Relaxed structures: Fm-3m Pb(100) on Pnma Sb2Se3(101)

11 cells of Pb(100) on 2 of Sb2Se3(101), with [013] along [010]; the film is strained by +2.7% and −4.1% in the plane and +1.5% along its normal. The learned potential PET-MAD placed the film on the substrate, for up to three pairs of terminations. DFT then relaxed up to 6 Å on each side of the interface, with the rest of the substrate held and the rest of the film rigid, and the same atoms of each slab alone.

The interface (Pb55Sb48Se72), relaxed in r2SCAN+rVV10:
175
Lattice="-7.983 0 0 -3.9915 -16.7098 0 0 0 50.4" pbc="T T F"
Se -4.987 -1.795 6.544
Se -0.995 -1.795 6.544
Se -6.984 -4.919 7.802
Se -2.993 -4.919 7.802
Se -6.995 -8.426 8.24
Se -3.003 -8.426 8.24
Sb -6.981 -2.295 8.201
Sb -2.99 -2.295 8.201
Sb -8.991 -10.117 8.701
Sb -5 -10.117 8.701
Sb -8.98 -5.675 9.629
Sb -4.989 -5.675 9.629
Se -10.979 -12.593 9.665
Se -6.988 -12.593 9.665
Sb -8.988 -14.713 10.279
Sb -4.996 -14.713 10.279
Se -4.987 -3.3 10.639
Se -0.995 -3.3 10.639
Se -10.979 -16.526 11.004
Se -6.988 -16.526 11.004
Se -8.987 -9.746 11.298
Se -4.996 -9.746 11.298
Se -6.982 -6.314 11.813
Se -2.99 -6.314 11.813
Sb -6.996 -11.61 12.044
Sb -3.004 -11.61 12.044
Se -8.981 -13.74 12.674
Se -4.989 -13.74 12.674
Sb -6.985 -3.865 12.69
Sb -2.994 -3.865 12.69
Sb -10.977 -16.084 13.655
Sb -6.985 -16.084 13.655
Se -4.989 -1.162 13.818
Se -0.998 -1.162 13.818
Sb -8.981 -7.212 14.155
Sb -4.989 -7.212 14.155
Se -8.981 -4.567 14.532
Se -4.989 -4.567 14.532
Se -8.981 -10.399 14.727
Se -4.989 -10.399 14.727
Se -6.985 -7.321 15.948
Se -2.994 -7.321 15.948
Se -10.977 -13.154 16.142
Se -6.985 -13.154 16.142
Sb -6.985 -10.508 16.519
Sb -2.994 -10.508 16.519
Se -10.977 -16.558 16.857
Se -6.985 -16.558 16.857
Sb -4.989 -1.637 17.02
Sb -0.998 -1.637 17.02
Sb -8.981 -13.855 17.984
Sb -4.989 -13.855 17.984
Se -6.985 -3.981 18
Se -2.994 -3.981 18
Sb -8.981 -6.113 18.616
Sb -4.989 -6.113 18.616
Se -8.981 -11.417 18.892
Se -4.989 -11.417 18.892
Se -6.985 -7.933 19.373
Se -2.994 -7.933 19.373
Se -4.989 -1.18 19.653
Se -0.998 -1.18 19.653
Se -10.977 -14.406 20.134
Se -6.985 -14.406 20.134
Sb -6.985 -3 20.41
Sb -2.994 -3 20.41
Sb -6.985 -11.968 21.041
Sb -2.994 -11.968 21.041
Se -8.981 -5.132 21.025
Se -4.989 -5.132 21.025
Sb -6.985 -7.476 22.006
Sb -2.994 -7.476 22.006
Se -8.981 -9.264 22.169
Se -4.989 -9.264 22.169
Sb -8.981 -15.315 22.506
Sb -4.989 -15.315 22.506
Se -8.981 -12.669 22.884
Se -4.989 -12.669 22.884
Se -4.989 -1.792 23.078
Se -0.998 -1.792 23.078
Se -10.977 -15.424 24.299
Se -6.985 -15.424 24.299
Se -6.985 -4.546 24.493
Se -2.994 -4.546 24.493
Sb -6.985 -1.9 24.87
Sb -2.994 -1.9 24.87
Se -6.985 -7.951 25.208
Se -2.994 -7.951 25.208
Sb -8.981 -9.739 25.371
Sb -4.989 -9.739 25.371
Sb -8.981 -5.248 26.335
Sb -4.989 -5.248 26.335
Se -6.974 -12.159 26.481
Se -2.981 -12.154 26.481
Sb -8.983 -14.331 27.076
Sb -4.973 -14.315 27.071
Se -4.992 -2.874 27.402
Se -0.998 -2.871 27.381
Se -10.96 -16.131 27.81
Se -6.971 -16.135 27.8
Se -8.968 -9.39 28.066
Se -4.985 -9.39 28.074
Se -6.988 -5.914 28.341
Se -2.995 -5.916 28.342
Sb -6.969 -11.247 28.899
Sb -2.982 -11.176 28.876
Se -8.966 -13.36 29.54
Se -4.985 -13.337 29.53
Sb -6.967 -3.565 29.502
Sb -2.996 -3.587 29.538
Sb -4.998 -7.165 30.245
Sb -8.99 -7.149 30.242
Sb -10.945 -15.695 30.524
Sb -6.976 -15.662 30.461
Se -0.985 -0.786 30.69
Se -4.957 -0.78 30.755
Se -8.977 -4.612 31.304
Se -4.99 -4.58 31.298
Se -3.015 -8.398 31.61
Se -6.993 -8.348 31.662
Pb -6.521 -14.141 33.736
Pb -3.265 -12.552 33.712
Pb -1.036 -0.431 33.73
Pb -9.811 -15.551 33.799
Pb -8.089 -11.147 33.761
Pb -4.196 -1.852 33.806
Pb -4.916 -9.718 33.931
Pb -2.891 -4.967 34.029
Pb -7.344 -3.254 33.992
Pb -6.021 -6.391 34.079
Pb -9.271 -7.964 34.153
Pb -7.351 -16.29 36.233
Pb -4.124 -14.791 36.163
Pb -8.913 -13.325 36.151
Pb -5.721 -11.942 36.202
Pb -10.382 -10.372 36.158
Pb -3.777 -7.302 36.334
Pb -8.397 -5.58 36.302
Pb -1.923 -2.637 36.291
Pb -6.585 -1.039 36.298
Pb -7 -8.816 36.388
Pb -5.122 -4.099 36.389
Pb -9.75 -15.582 38.735
Pb -6.484 -14.063 38.735
Pb -3.218 -12.544 38.735
Pb -7.935 -11.025 38.735
Pb -4.67 -9.506 38.735
Pb -9.387 -7.987 38.735
Pb -6.121 -6.468 38.735
Pb -2.855 -4.949 38.735
Pb -7.572 -3.43 38.735
Pb -4.307 -1.911 38.735
Pb -1.041 -0.392 38.735
Pb -7.392 -16.344 41.333
Pb -4.127 -14.825 41.333
Pb -8.844 -13.306 41.333
Pb -5.578 -11.787 41.333
Pb -10.295 -10.268 41.333
Pb -7.029 -8.749 41.333
Pb -3.764 -7.229 41.333
Pb -8.481 -5.71 41.333
Pb -5.215 -4.191 41.333
Pb -1.949 -2.672 41.333
Pb -6.667 -1.153 41.333
Pb -9.75 -15.583 43.737
Pb -6.484 -14.064 43.737
Pb -3.219 -12.545 43.737
Pb -7.936 -11.026 43.737
Pb -4.67 -9.507 43.737
Pb -9.387 -7.988 43.737
Pb -6.121 -6.469 43.737
Pb -2.856 -4.95 43.737
Pb -7.573 -3.43 43.737
Pb -4.307 -1.911 43.737
Pb -1.041 -0.392 43.737

The strained slab of Fm-3m Pb(100) alone (Pb55), relaxed in r2SCAN+rVV10:
55
Lattice="-7.983 0 0 -3.9915 -16.7098 0 0 0 23.04" pbc="T T F"
Pb -9.741 -15.591 6.679
Pb -6.476 -14.072 6.679
Pb -3.21 -12.553 6.679
Pb -7.927 -11.034 6.679
Pb -4.661 -9.515 6.679
Pb -9.379 -7.995 6.679
Pb -6.113 -6.476 6.679
Pb -2.847 -4.957 6.679
Pb -7.564 -3.438 6.679
Pb -4.298 -1.919 6.679
Pb -1.033 -0.4 6.679
Pb -7.383 -16.351 8.982
Pb -4.117 -14.832 8.982
Pb -8.834 -13.313 8.982
Pb -5.569 -11.794 8.982
Pb -10.286 -10.275 8.982
Pb -7.02 -8.756 8.982
Pb -3.754 -7.236 8.982
Pb -8.471 -5.717 8.982
Pb -5.206 -4.198 8.982
Pb -1.94 -2.679 8.982
Pb -6.657 -1.16 8.982
Pb -9.741 -15.591 11.513
Pb -6.476 -14.072 11.513
Pb -3.21 -12.553 11.513
Pb -7.927 -11.034 11.513
Pb -4.661 -9.515 11.513
Pb -9.379 -7.996 11.513
Pb -6.113 -6.477 11.513
Pb -2.847 -4.958 11.513
Pb -7.564 -3.439 11.513
Pb -4.298 -1.919 11.513
Pb -1.033 -0.4 11.513
Pb -7.384 -16.353 14.11
Pb -4.118 -14.834 14.11
Pb -8.835 -13.315 14.11
Pb -5.57 -11.796 14.11
Pb -10.287 -10.277 14.11
Pb -7.021 -8.757 14.11
Pb -3.755 -7.238 14.11
Pb -8.473 -5.719 14.11
Pb -5.207 -4.2 14.11
Pb -1.941 -2.681 14.11
Pb -6.658 -1.162 14.11
Pb -9.742 -15.592 16.515
Pb -6.476 -14.073 16.515
Pb -3.21 -12.554 16.515
Pb -7.927 -11.035 16.515
Pb -4.662 -9.516 16.515
Pb -9.379 -7.997 16.515
Pb -6.113 -6.478 16.515
Pb -2.847 -4.958 16.515
Pb -7.565 -3.439 16.515
Pb -4.299 -1.92 16.515
Pb -1.033 -0.401 16.515
